Relaxed structures from a DFT study of an adlayer of atomic H on Ni/Si-terminated NiSi(010) (axes b < a < c)

They can include metastable forms and reference structures, such as a clean host or a free molecule. Learned potentials proposed many of the starting structures, and made any amorphous part.

A slab (HNi40Si40), relaxed in rev-vdW-DF2 with the first 32 atoms held:
81
Lattice="11.2008 0 0 -5.6004 10.3126 0 0 0 22.5" pbc="T T F"
Ni 1.742 0.04 6
Ni 7.342 0.04 6
Si -0.473 0.931 6
Si 5.128 0.931 6
Ni 1.058 2.618 6
Ni 6.659 2.618 6
Si 3.273 3.509 6
Si 8.873 3.509 6
Ni 1.742 5.196 6
Ni 7.343 5.196 6
Si -0.473 6.087 6
Si 5.128 6.087 6
Ni 1.058 7.774 6
Ni 6.659 7.774 6
Si -2.328 8.666 6
Si 3.273 8.666 6
Si 2.328 1.647 7.682
Si 7.928 1.647 7.682
Ni -1.058 2.538 7.682
Ni 4.542 2.538 7.682
Si 0.473 4.225 7.682
Si 6.073 4.225 7.682
Ni -1.742 5.117 7.682
Ni 3.858 5.117 7.682
Si -3.273 6.803 7.682
Si 2.328 6.803 7.682
Ni -1.058 7.695 7.682
Ni 4.542 7.695 7.682
Si 0.473 9.382 7.682
Si 6.073 9.382 7.682
Ni -1.742 10.273 7.682
Ni 3.858 10.273 7.682
Ni 1.759 0.044 9.342
Ni 7.343 0.051 9.346
Si -0.453 0.941 9.341
Si 5.137 0.934 9.342
Ni 6.657 2.628 9.35
Si 3.253 3.514 9.347
Si 5.158 6.097 9.333
Si 3.265 8.684 9.336
Ni 1.052 2.636 9.366
Si 8.868 3.518 9.355
Ni 1.727 5.207 9.396
Ni 7.354 5.207 9.363
Si -0.481 6.104 9.359
Ni 1.049 7.786 9.363
Ni 6.675 7.789 9.356
Si -2.314 8.653 9.375
Si 2.336 1.628 11.033
Si 7.927 1.626 11.033
Ni -1.083 2.535 11.029
Ni 4.522 2.528 11.007
Si 6.047 4.213 11.025
Ni -1.733 5.128 11.043
Ni 3.885 5.128 10.987
Si 2.384 6.838 11.008
Ni 4.552 7.719 10.983
Si 0.454 9.375 11.031
Si 6.084 9.396 11.026
Ni -1.729 10.273 11.018
Ni 3.888 10.286 11.006
Si 0.417 4.236 11.07
Si -3.27 6.805 11.064
Ni -1.082 7.683 11.116
Ni 1.779 5.258 12.487
Ni 1.125 7.83 12.548
Ni 1.734 0.082 12.595
Ni 7.346 0.051 12.566
Ni 6.627 2.628 12.563
Ni 1.065 2.653 12.559
Si 3.192 3.501 12.628
Si 8.731 3.486 12.613
Ni 7.296 5.224 12.561
Si 5.184 6.091 12.637
Ni 6.641 7.833 12.584
Si -0.398 0.914 12.666
Si 5.197 0.883 12.671
Si -0.368 6.099 12.745
Si -2.415 8.669 12.701
Si 3.259 8.659 12.676
H -1.019 5.853 14.08

A slab (HNi40Si40), relaxed in rev-vdW-DF2 with the first 32 atoms held:
81
Lattice="11.2008 0 0 -5.6004 10.3126 0 0 0 22.5" pbc="T T F"
Ni 1.742 0.04 6
Ni 7.342 0.04 6
Si -0.473 0.931 6
Si 5.128 0.931 6
Ni 1.058 2.618 6
Ni 6.659 2.618 6
Si 3.273 3.509 6
Si 8.873 3.509 6
Ni 1.742 5.196 6
Ni 7.343 5.196 6
Si -0.473 6.087 6
Si 5.128 6.087 6
Ni 1.058 7.774 6
Ni 6.659 7.774 6
Si -2.328 8.666 6
Si 3.273 8.666 6
Si 2.328 1.647 7.682
Si 7.928 1.647 7.682
Ni -1.058 2.538 7.682
Ni 4.542 2.538 7.682
Si 0.473 4.225 7.682
Si 6.073 4.225 7.682
Ni -1.742 5.117 7.682
Ni 3.858 5.117 7.682
Si -3.273 6.803 7.682
Si 2.328 6.803 7.682
Ni -1.058 7.695 7.682
Ni 4.542 7.695 7.682
Si 0.473 9.382 7.682
Si 6.073 9.382 7.682
Ni -1.742 10.273 7.682
Ni 3.858 10.273 7.682
Si 5.152 0.932 9.331
Ni 1.052 2.628 9.344
Si 3.26 3.528 9.337
Si 8.864 3.518 9.347
Si -0.459 6.092 9.348
Si -2.354 8.682 9.334
Ni 7.354 0.046 9.358
Ni 1.733 0.057 9.367
Si -0.472 0.936 9.353
Ni 6.665 2.632 9.351
Ni 1.75 5.212 9.352
Ni 7.342 5.207 9.366
Si 5.114 6.098 9.371
Ni 1.068 7.783 9.375
Ni 6.648 7.784 9.364
Si 3.273 8.67 9.363
Si 7.924 1.641 11.048
Si 2.336 1.678 11.038
Ni -1.078 2.538 11.026
Ni 4.54 2.542 10.963
Si 0.465 4.198 11.002
Si 6.058 4.227 11.035
Ni -1.711 5.115 11.043
Si -3.25 6.805 11.036
Ni -1.071 7.722 10.978
Si 0.461 9.396 11.036
Ni -1.726 10.299 11.003
Ni 3.852 5.118 11.075
Si 2.312 6.768 11.093
Ni 4.514 7.704 11.055
Si 6.061 9.377 11.052
Ni 3.878 10.293 11.05
Ni 1.76 0.096 12.562
Ni 7.309 0.09 12.594
Ni 6.632 2.657 12.576
Ni 7.346 5.236 12.569
Si -0.435 6.13 12.648
Ni 1.029 7.821 12.581
Ni 6.687 7.815 12.577
Si -0.366 0.934 12.673
Si 5.165 0.925 12.674
Ni 1.094 2.682 12.679
Si 3.288 3.442 12.681
Si 8.765 3.482 12.656
Ni 1.678 5.126 12.653
Si 5.228 6.083 12.674
Si -2.383 8.663 12.653
Si 3.16 8.67 12.663
H 0.858 4.07 13.572

A slab (H4Ni40Si40), relaxed in rev-vdW-DF2 with the first 32 atoms held:
84
Lattice="11.2008 0 0 -5.6004 10.3126 0 0 0 22.5" pbc="T T F"
Ni 1.742 0.04 6
Ni 7.342 0.04 6
Si -0.473 0.931 6
Si 5.128 0.931 6
Ni 1.058 2.618 6
Ni 6.659 2.618 6
Si 3.273 3.509 6
Si 8.873 3.509 6
Ni 1.742 5.196 6
Ni 7.343 5.196 6
Si -0.473 6.087 6
Si 5.128 6.087 6
Ni 1.058 7.774 6
Ni 6.659 7.774 6
Si -2.328 8.666 6
Si 3.273 8.666 6
Si 2.328 1.647 7.682
Si 7.928 1.647 7.682
Ni -1.058 2.538 7.682
Ni 4.542 2.538 7.682
Si 0.473 4.225 7.682
Si 6.073 4.225 7.682
Ni -1.742 5.117 7.682
Ni 3.858 5.117 7.682
Si -3.273 6.803 7.682
Si 2.328 6.803 7.682
Ni -1.058 7.695 7.682
Ni 4.542 7.695 7.682
Si 0.473 9.382 7.682
Si 6.073 9.382 7.682
Ni -1.742 10.273 7.682
Ni 3.858 10.273 7.682
Ni 1.774 0.04 9.346
Si -0.438 0.961 9.315
Si 8.874 3.528 9.34
Si 5.169 6.095 9.312
Si 3.217 8.678 9.303
Ni 7.312 0.061 9.387
Si 5.108 0.926 9.369
Ni 1.065 2.642 9.367
Ni 6.65 2.626 9.367
Si 3.264 3.488 9.357
Ni 1.726 5.196 9.38
Ni 7.361 5.21 9.366
Si -0.491 6.084 9.369
Ni 1.023 7.784 9.354
Ni 6.691 7.788 9.373
Si -2.295 8.661 9.373
Ni 3.859 5.124 10.937
Ni 4.523 7.707 10.914
Ni 3.867 10.289 10.919
Si 2.366 1.617 11.024
Si 7.991 1.698 11.013
Ni -1.07 2.549 11.007
Si 6.003 4.222 10.983
Si 2.369 6.835 10.975
Si 6.025 9.405 10.961
Ni 4.519 2.502 11.072
Si 0.425 4.247 11.069
Ni -1.718 5.096 11.088
Si -3.204 6.809 11.062
Ni -1.064 7.663 11.098
Si 0.412 9.377 11.064
Ni -1.726 10.238 11.098
Ni 6.598 7.82 12.448
Ni 1.682 0.054 12.505
Ni 7.383 0.097 12.454
Ni 1.071 2.637 12.506
Ni 6.664 2.676 12.476
Ni 7.262 5.234 12.487
Ni 1.796 5.267 12.481
Ni 1.148 7.829 12.527
Si -0.411 0.908 12.583
Si 3.187 3.514 12.622
Si 5.142 6.095 12.593
Si 3.267 8.688 12.607
Si 5.223 0.93 12.749
Si 8.779 3.528 12.721
Si -0.35 6.105 12.742
Si -2.444 8.648 12.745
H 4.597 0.752 14.108
H -1.782 3.314 14.068
H -0.989 5.894 14.089
H -1.822 8.441 14.101

A slab (H4Ni40Si40), relaxed in rev-vdW-DF2 with the first 32 atoms held:
84
Lattice="11.2008 0 0 -5.6004 10.3126 0 0 0 22.5" pbc="T T F"
Ni 1.742 0.04 6
Ni 7.342 0.04 6
Si -0.473 0.931 6
Si 5.128 0.931 6
Ni 1.058 2.618 6
Ni 6.659 2.618 6
Si 3.273 3.509 6
Si 8.873 3.509 6
Ni 1.742 5.196 6
Ni 7.343 5.196 6
Si -0.473 6.087 6
Si 5.128 6.087 6
Ni 1.058 7.774 6
Ni 6.659 7.774 6
Si -2.328 8.666 6
Si 3.273 8.666 6
Si 2.328 1.647 7.682
Si 7.928 1.647 7.682
Ni -1.058 2.538 7.682
Ni 4.542 2.538 7.682
Si 0.473 4.225 7.682
Si 6.073 4.225 7.682
Ni -1.742 5.117 7.682
Ni 3.858 5.117 7.682
Si -3.273 6.803 7.682
Si 2.328 6.803 7.682
Ni -1.058 7.695 7.682
Ni 4.542 7.695 7.682
Si 0.473 9.382 7.682
Si 6.073 9.382 7.682
Ni -1.742 10.273 7.682
Ni 3.858 10.273 7.682
Si -0.455 0.958 9.338
Si 5.146 0.957 9.339
Ni 1.044 7.784 9.343
Ni 6.644 7.784 9.343
Si -2.357 8.677 9.33
Si 3.244 8.676 9.33
Ni 1.738 0.061 9.39
Ni 7.339 0.06 9.389
Ni 1.072 2.638 9.383
Ni 6.673 2.638 9.383
Si 3.29 3.512 9.361
Si 8.891 3.511 9.361
Ni 1.749 5.194 9.352
Ni 7.349 5.194 9.353
Si -0.476 6.074 9.352
Si 5.124 6.075 9.352
Si 2.412 1.683 11.04
Si 8.012 1.683 11.04
Si 0.427 4.241 11.017
Si 6.027 4.241 11.017
Si -3.26 6.787 10.994
Si 2.339 6.787 10.995
Ni -1.08 7.684 10.971
Ni 4.52 7.685 10.975
Si 0.408 9.389 11.03
Si 6.008 9.389 11.031
Ni -1.718 10.272 10.984
Ni 3.883 10.272 10.983
Ni -1.063 2.533 11.073
Ni 4.537 2.533 11.072
Ni -1.736 5.106 11.069
Ni 3.865 5.106 11.069
Ni 1.754 0.077 12.451
Ni 7.353 0.078 12.451
Ni 1.106 2.696 12.492
Ni 6.706 2.696 12.491
Ni 1.702 5.252 12.53
Ni 7.304 5.253 12.529
Ni 1.042 7.792 12.509
Ni 6.644 7.793 12.509
Si -2.44 8.642 12.573
Si 3.158 8.644 12.572
Si -0.363 0.947 12.685
Si 5.237 0.947 12.685
Si -0.435 6.095 12.672
Si 5.168 6.095 12.671
Si 3.233 3.544 12.761
Si 8.833 3.543 12.762
H 4.584 0.742 14.028
H 10.18 0.743 14.025
H -1.715 3.394 14.111
H 3.887 3.392 14.11

A slab (H4Ni40Si40), relaxed in rev-vdW-DF2 with the first 32 atoms held:
84
Lattice="11.2008 0 0 -5.6004 10.3126 0 0 0 22.5" pbc="T T F"
Ni 1.742 0.04 6
Ni 7.342 0.04 6
Si -0.473 0.931 6
Si 5.128 0.931 6
Ni 1.058 2.618 6
Ni 6.659 2.618 6
Si 3.273 3.509 6
Si 8.873 3.509 6
Ni 1.742 5.196 6
Ni 7.343 5.196 6
Si -0.473 6.087 6
Si 5.128 6.087 6
Ni 1.058 7.774 6
Ni 6.659 7.774 6
Si -2.328 8.666 6
Si 3.273 8.666 6
Si 2.328 1.647 7.682
Si 7.928 1.647 7.682
Ni -1.058 2.538 7.682
Ni 4.542 2.538 7.682
Si 0.473 4.225 7.682
Si 6.073 4.225 7.682
Ni -1.742 5.117 7.682
Ni 3.858 5.117 7.682
Si -3.273 6.803 7.682
Si 2.328 6.803 7.682
Ni -1.058 7.695 7.682
Ni 4.542 7.695 7.682
Si 0.473 9.382 7.682
Si 6.073 9.382 7.682
Ni -1.742 10.273 7.682
Ni 3.858 10.273 7.682
Ni 1.742 0.037 9.329
Si 5.167 0.945 9.315
Ni 1.033 2.629 9.349
Si 3.229 3.529 9.324
Si 8.875 3.525 9.348
Si 5.134 6.117 9.338
Si -2.329 8.646 9.348
Ni 7.368 0.045 9.361
Si -0.479 0.92 9.364
Ni 6.676 2.642 9.384
Ni 1.723 5.218 9.4
Ni 7.346 5.208 9.375
Si -0.477 6.087 9.362
Ni 1.066 7.782 9.374
Ni 6.66 7.787 9.362
Si 3.298 8.668 9.364
Ni 4.507 2.537 10.946
Ni -1.742 10.279 10.933
Si 2.336 1.635 10.983
Si 7.998 1.651 11.038
Ni -1.066 2.523 11.016
Si 5.987 4.263 11.012
Ni 3.866 5.138 10.988
Si -3.209 6.803 11.013
Si 2.394 6.858 11.042
Si 0.419 9.389 10.98
Si 6.069 9.372 11.026
Si 0.41 4.228 11.063
Ni -1.718 5.093 11.072
Ni -1.061 7.675 11.058
Ni 4.534 7.693 11.091
Ni 3.889 10.249 11.092
Ni 6.611 2.649 12.432
Ni 1.786 0.067 12.537
Ni 7.283 0.085 12.493
Ni 1.082 2.634 12.525
Si 3.162 3.513 12.546
Ni 7.309 5.239 12.467
Ni 1.742 5.268 12.471
Ni 6.728 7.818 12.513
Ni 1.075 7.867 12.5
Si -0.341 0.908 12.634
Si 5.151 0.921 12.602
Si 8.753 3.499 12.698
Si -0.393 6.114 12.738
Si 5.205 6.106 12.71
Si -2.347 8.674 12.664
Si 3.213 8.704 12.774
H 4.545 5.9 14.049
H 9.379 3.27 14.05
H -1.045 5.954 14.087
H 3.85 8.535 14.129

A slab (H4Ni40Si40), relaxed in rev-vdW-DF2 with the first 32 atoms held:
84
Lattice="11.2008 0 0 -5.6004 10.3126 0 0 0 22.5" pbc="T T F"
Ni 1.742 0.04 6
Ni 7.342 0.04 6
Si -0.473 0.931 6
Si 5.128 0.931 6
Ni 1.058 2.618 6
Ni 6.659 2.618 6
Si 3.273 3.509 6
Si 8.873 3.509 6
Ni 1.742 5.196 6
Ni 7.343 5.196 6
Si -0.473 6.087 6
Si 5.128 6.087 6
Ni 1.058 7.774 6
Ni 6.659 7.774 6
Si -2.328 8.666 6
Si 3.273 8.666 6
Si 2.328 1.647 7.682
Si 7.928 1.647 7.682
Ni -1.058 2.538 7.682
Ni 4.542 2.538 7.682
Si 0.473 4.225 7.682
Si 6.073 4.225 7.682
Ni -1.742 5.117 7.682
Ni 3.858 5.117 7.682
Si -3.273 6.803 7.682
Si 2.328 6.803 7.682
Ni -1.058 7.695 7.682
Ni 4.542 7.695 7.682
Si 0.473 9.382 7.682
Si 6.073 9.382 7.682
Ni -1.742 10.273 7.682
Ni 3.858 10.273 7.682
Si -0.458 0.955 9.334
Si 8.862 3.494 9.342
Ni 1.767 5.19 9.342
Ni 7.343 5.202 9.344
Si -0.448 6.107 9.319
Si -2.341 8.682 9.34
Si 3.246 8.685 9.335
Ni 1.745 0.059 9.382
Ni 7.323 0.055 9.393
Si 5.115 0.938 9.367
Ni 1.078 2.631 9.377
Ni 6.648 2.624 9.356
Si 3.306 3.504 9.367
Si 5.136 6.072 9.357
Ni 1.052 7.798 9.358
Ni 6.658 7.788 9.38
Ni -1.746 5.124 10.936
Si 2.417 1.67 11.039
Si 7.967 1.681 11.017
Si 0.422 4.233 10.974
Si 6.067 4.215 11.029
Si -3.231 6.824 11.03
Si 2.37 6.77 10.986
Ni -1.086 7.684 10.999
Ni 4.526 7.685 10.969
Si 5.993 9.42 11.014
Ni 3.869 10.293 10.994
Ni -1.08 2.534 11.053
Ni 4.551 2.525 11.095
Ni 3.894 5.087 11.08
Si 0.4 9.388 11.063
Ni -1.723 10.253 11.064
Ni 1.699 0.108 12.47
Ni 7.353 0.09 12.47
Ni 1.082 2.69 12.468
Ni 1.71 5.212 12.49
Ni 7.355 5.25 12.535
Ni 1.06 7.756 12.481
Ni 6.629 7.836 12.464
Si 3.149 8.646 12.547
Ni 6.729 2.687 12.55
Si -0.413 6.038 12.6
Si 5.216 6.1 12.645
Si 5.23 0.947 12.73
Si -0.416 0.968 12.713
Si 8.85 3.555 12.673
Si -2.438 8.682 12.698
Si 3.226 3.521 12.767
H -1.795 8.463 14.042
H 4.576 0.766 14.075
H 10.124 0.788 14.056
H 3.85 3.358 14.128

A slab (H8Ni40Si40), relaxed in rev-vdW-DF2 with the first 32 atoms held:
88
Lattice="11.2008 0 0 -5.6004 10.3126 0 0 0 22.5" pbc="T T F"
Ni 1.742 0.04 6
Ni 7.342 0.04 6
Si -0.473 0.931 6
Si 5.128 0.931 6
Ni 1.058 2.618 6
Ni 6.659 2.618 6
Si 3.273 3.509 6
Si 8.873 3.509 6
Ni 1.742 5.196 6
Ni 7.343 5.196 6
Si -0.473 6.087 6
Si 5.128 6.087 6
Ni 1.058 7.774 6
Ni 6.659 7.774 6
Si -2.328 8.666 6
Si 3.273 8.666 6
Si 2.328 1.647 7.682
Si 7.928 1.647 7.682
Ni -1.058 2.538 7.682
Ni 4.542 2.538 7.682
Si 0.473 4.225 7.682
Si 6.073 4.225 7.682
Ni -1.742 5.117 7.682
Ni 3.858 5.117 7.682
Si -3.273 6.803 7.682
Si 2.328 6.803 7.682
Ni -1.058 7.695 7.682
Ni 4.542 7.695 7.682
Si 0.473 9.382 7.682
Si 6.073 9.382 7.682
Ni -1.742 10.273 7.682
Ni 3.858 10.273 7.682
Si -0.467 0.936 9.345
Si 5.134 0.936 9.346
Si 3.265 3.51 9.345
Si 8.867 3.511 9.345
Si -0.467 6.093 9.346
Si 5.134 6.093 9.345
Si -2.334 8.666 9.345
Si 3.266 8.666 9.345
Ni 1.741 0.05 9.37
Ni 7.342 0.051 9.37
Ni 1.058 2.633 9.369
Ni 6.659 2.633 9.369
Ni 1.741 5.207 9.369
Ni 7.342 5.207 9.37
Ni 1.058 7.79 9.369
Ni 6.659 7.79 9.369
Si 2.41 1.663 11.01
Si 8.01 1.664 11.011
Ni -1.073 2.517 11.028
Ni 4.528 2.516 11.026
Si 0.384 4.245 11.013
Si 5.984 4.245 11.012
Ni -1.732 5.096 11.025
Ni 3.869 5.096 11.022
Si -3.19 6.82 11.012
Si 2.41 6.821 11.01
Ni -1.072 7.673 11.028
Ni 4.528 7.673 11.028
Si 0.385 9.4 11.012
Si 5.985 9.401 11.013
Ni -1.732 10.252 11.024
Ni 3.869 10.253 11.024
Ni 1.715 0.09 12.436
Ni 7.316 0.09 12.435
Ni 1.085 2.672 12.433
Ni 6.684 2.671 12.434
Ni 1.716 5.247 12.435
Ni 7.315 5.246 12.436
Ni 1.085 7.828 12.435
Ni 6.684 7.828 12.434
Si -0.403 0.954 12.688
Si 5.198 0.952 12.688
Si 3.203 3.531 12.692
Si 8.803 3.531 12.693
Si -0.401 6.11 12.689
Si 5.197 6.11 12.688
Si -2.398 8.688 12.694
Si 3.204 8.688 12.693
H 4.567 0.809 14.047
H 10.168 0.81 14.048
H -1.033 5.965 14.048
H 4.565 5.965 14.047
H -1.765 3.389 14.052
H 3.836 3.388 14.05
H -1.766 8.545 14.052
H 3.836 8.546 14.052

A slab (H8Ni40Si40), relaxed in rev-vdW-DF2 with the first 32 atoms held:
88
Lattice="11.2008 0 0 -5.6004 10.3126 0 0 0 22.5" pbc="T T F"
Ni 1.742 0.04 6
Ni 7.342 0.04 6
Si -0.473 0.931 6
Si 5.128 0.931 6
Ni 1.058 2.618 6
Ni 6.659 2.618 6
Si 3.273 3.509 6
Si 8.873 3.509 6
Ni 1.742 5.196 6
Ni 7.343 5.196 6
Si -0.473 6.087 6
Si 5.128 6.087 6
Ni 1.058 7.774 6
Ni 6.659 7.774 6
Si -2.328 8.666 6
Si 3.273 8.666 6
Si 2.328 1.647 7.682
Si 7.928 1.647 7.682
Ni -1.058 2.538 7.682
Ni 4.542 2.538 7.682
Si 0.473 4.225 7.682
Si 6.073 4.225 7.682
Ni -1.742 5.117 7.682
Ni 3.858 5.117 7.682
Si -3.273 6.803 7.682
Si 2.328 6.803 7.682
Ni -1.058 7.695 7.682
Ni 4.542 7.695 7.682
Si 0.473 9.382 7.682
Si 6.073 9.382 7.682
Ni -1.742 10.273 7.682
Ni 3.858 10.273 7.682
Si -0.473 0.925 9.347
Si 5.136 0.928 9.345
Si 3.24 3.532 9.317
Si 8.874 3.511 9.344
Si 5.124 6.113 9.345
Si 3.274 8.671 9.345
Ni 1.742 0.044 9.373
Ni 7.349 0.048 9.362
Ni 1.047 2.633 9.367
Ni 6.667 2.628 9.381
Ni 1.726 5.218 9.382
Ni 7.349 5.209 9.372
Si -0.494 6.099 9.365
Ni 1.056 7.782 9.369
Ni 6.665 7.789 9.386
Si -2.328 8.661 9.354
Si 5.977 4.255 10.943
Si 2.402 1.67 10.994
Si 8.008 1.663 11.028
Ni -1.068 2.502 11.023
Ni 4.525 2.543 10.959
Si 0.37 4.245 11.015
Ni 3.875 5.101 11.042
Si 2.411 6.831 11.017
Ni 4.53 7.689 11.038
Si 0.411 9.372 10.989
Si 5.999 9.403 11.026
Ni -1.73 10.259 11.036
Ni -1.76 5.093 11.065
Si -3.211 6.818 11.052
Ni -1.085 7.678 11.064
Ni 3.869 10.251 11.05
Ni 1.077 2.665 12.424
Ni 1.704 5.253 12.43
Ni 1.732 0.106 12.453
Ni 7.309 0.085 12.459
Ni 6.654 2.709 12.48
Ni 7.276 5.173 12.482
Ni 1.086 7.825 12.454
Ni 6.689 7.846 12.475
Si 5.228 0.964 12.567
Si -0.396 0.948 12.704
Si 3.18 3.529 12.672
Si 8.853 3.5 12.684
Si -0.408 6.111 12.716
Si 5.182 6.148 12.693
Si -2.379 8.707 12.735
Si 3.206 8.686 12.714
H 6.661 4.062 13.477
H 3.807 3.342 14.029
H 4.55 5.982 14.048
H 10.181 0.811 14.067
H -1.803 3.336 14.072
H -1.038 5.965 14.077
H 3.837 8.536 14.073
H -1.741 8.578 14.094

A slab (H8Ni40Si40), relaxed in rev-vdW-DF2 with the first 32 atoms held:
88
Lattice="11.2008 0 0 -5.6004 10.3126 0 0 0 22.5" pbc="T T F"
Ni 1.742 0.04 6
Ni 7.342 0.04 6
Si -0.473 0.931 6
Si 5.128 0.931 6
Ni 1.058 2.618 6
Ni 6.659 2.618 6
Si 3.273 3.509 6
Si 8.873 3.509 6
Ni 1.742 5.196 6
Ni 7.343 5.196 6
Si -0.473 6.087 6
Si 5.128 6.087 6
Ni 1.058 7.774 6
Ni 6.659 7.774 6
Si -2.328 8.666 6
Si 3.273 8.666 6
Si 2.328 1.647 7.682
Si 7.928 1.647 7.682
Ni -1.058 2.538 7.682
Ni 4.542 2.538 7.682
Si 0.473 4.225 7.682
Si 6.073 4.225 7.682
Ni -1.742 5.117 7.682
Ni 3.858 5.117 7.682
Si -3.273 6.803 7.682
Si 2.328 6.803 7.682
Ni -1.058 7.695 7.682
Ni 4.542 7.695 7.682
Si 0.473 9.382 7.682
Si 6.073 9.382 7.682
Ni -1.742 10.273 7.682
Ni 3.858 10.273 7.682
Si -0.476 0.938 9.349
Si 5.126 0.932 9.347
Si 3.275 3.508 9.341
Si 8.875 3.51 9.349
Si -0.485 6.105 9.349
Si -2.337 8.673 9.346
Si 3.248 8.683 9.327
Ni 1.738 0.054 9.373
Ni 7.335 0.057 9.376
Ni 1.058 2.627 9.38
Ni 6.661 2.624 9.361
Ni 1.744 5.204 9.372
Ni 7.349 5.205 9.37
Si 5.127 6.093 9.36
Ni 1.052 7.791 9.377
Ni 6.662 7.792 9.386
Si 0.37 4.237 10.945
Si 2.413 1.672 11.013
Si 8.006 1.667 11.016
Ni 4.536 2.509 11.035
Si 6.005 4.211 10.979
Si -3.192 6.823 11.026
Si 2.391 6.824 11.026
Ni -1.081 7.686 11.032
Ni 4.521 7.706 10.975
Si 0.387 9.403 11.022
Si 5.993 9.43 11.023
Ni -1.734 10.258 11.041
Ni 3.873 10.26 11.041
Ni -1.071 2.513 11.052
Ni -1.73 5.093 11.061
Ni 3.841 5.091 11.056
Ni 7.315 0.096 12.448
Ni 7.31 5.226 12.441
Ni 1.071 7.821 12.446
Ni 6.658 7.834 12.431
Ni 1.713 0.129 12.46
Ni 1.096 2.724 12.486
Ni 6.685 2.668 12.45
Ni 1.681 5.179 12.466
Si 5.233 6.108 12.556
Si 5.199 0.946 12.702
Si -0.4 0.978 12.718
Si 3.284 3.517 12.71
Si 8.803 3.517 12.721
Si -0.431 6.145 12.701
Si -2.42 8.702 12.695
Si 3.187 8.685 12.683
H 1.055 4.091 13.466
H 3.827 8.476 14.031
H 4.563 0.822 14.061
H 10.157 0.8 14.066
H -1.783 3.376 14.088
H 3.844 3.395 14.098
H -1.039 5.986 14.068
H -1.795 8.535 14.054

A slab (H8Ni40Si40), relaxed in rev-vdW-DF2 with the first 32 atoms held:
88
Lattice="11.2008 0 0 -5.6004 10.3126 0 0 0 22.5" pbc="T T F"
Ni 1.742 0.04 6
Ni 7.342 0.04 6
Si -0.473 0.931 6
Si 5.128 0.931 6
Ni 1.058 2.618 6
Ni 6.659 2.618 6
Si 3.273 3.509 6
Si 8.873 3.509 6
Ni 1.742 5.196 6
Ni 7.343 5.196 6
Si -0.473 6.087 6
Si 5.128 6.087 6
Ni 1.058 7.774 6
Ni 6.659 7.774 6
Si -2.328 8.666 6
Si 3.273 8.666 6
Si 2.328 1.647 7.682
Si 7.928 1.647 7.682
Ni -1.058 2.538 7.682
Ni 4.542 2.538 7.682
Si 0.473 4.225 7.682
Si 6.073 4.225 7.682
Ni -1.742 5.117 7.682
Ni 3.858 5.117 7.682
Si -3.273 6.803 7.682
Si 2.328 6.803 7.682
Ni -1.058 7.695 7.682
Ni 4.542 7.695 7.682
Si 0.473 9.382 7.682
Si 6.073 9.382 7.682
Ni -1.742 10.273 7.682
Ni 3.858 10.273 7.682
Si -0.436 0.961 9.311
Si 8.864 3.514 9.338
Si -0.486 6.094 9.344
Si 5.134 6.087 9.347
Si 3.262 8.677 9.344
Ni 1.761 0.051 9.372
Ni 7.326 0.05 9.398
Si 5.129 0.932 9.358
Ni 1.074 2.645 9.376
Ni 6.655 2.632 9.371
Si 3.286 3.513 9.355
Ni 1.74 5.195 9.378
Ni 7.338 5.207 9.372
Ni 1.043 7.785 9.355
Ni 6.667 7.789 9.377
Si -2.309 8.665 9.364
Si 2.406 6.794 10.928
Ni 3.871 10.307 10.939
Si 2.427 1.665 11.019
Si 7.99 1.696 11.021
Ni -1.081 2.524 11.028
Ni 4.539 2.519 11.049
Si 5.998 4.247 11.019
Si 0.368 4.252 11.01
Ni -1.752 5.092 11.026
Si -3.193 6.826 11.017
Ni 4.536 7.668 11.031
Si 5.989 9.416 10.993
Ni 3.879 5.097 11.059
Ni -1.049 7.659 11.081
Si 0.41 9.374 11.068
Ni -1.713 10.245 11.05
Ni 1.714 0.088 12.43
Ni 7.36 0.096 12.444
Ni 1.091 2.692 12.425
Ni 6.672 7.848 12.435
Ni 6.679 2.695 12.474
Ni 1.714 5.269 12.475
Ni 7.304 5.27 12.457
Ni 1.132 7.722 12.504
Si 3.207 8.721 12.534
Si -0.39 0.966 12.661
Si 5.223 0.952 12.702
Si 3.208 3.54 12.721
Si 8.794 3.542 12.7
Si -0.469 6.065 12.7
Si 5.186 6.126 12.728
Si -2.404 8.692 12.722
H 1.744 6.585 13.488
H 10.164 0.773 14.009
H 4.601 0.776 14.062
H -1.758 3.397 14.051
H 3.84 3.362 14.075
H -1.022 5.918 14.087
H 4.557 6.028 14.092
H -1.789 8.537 14.087
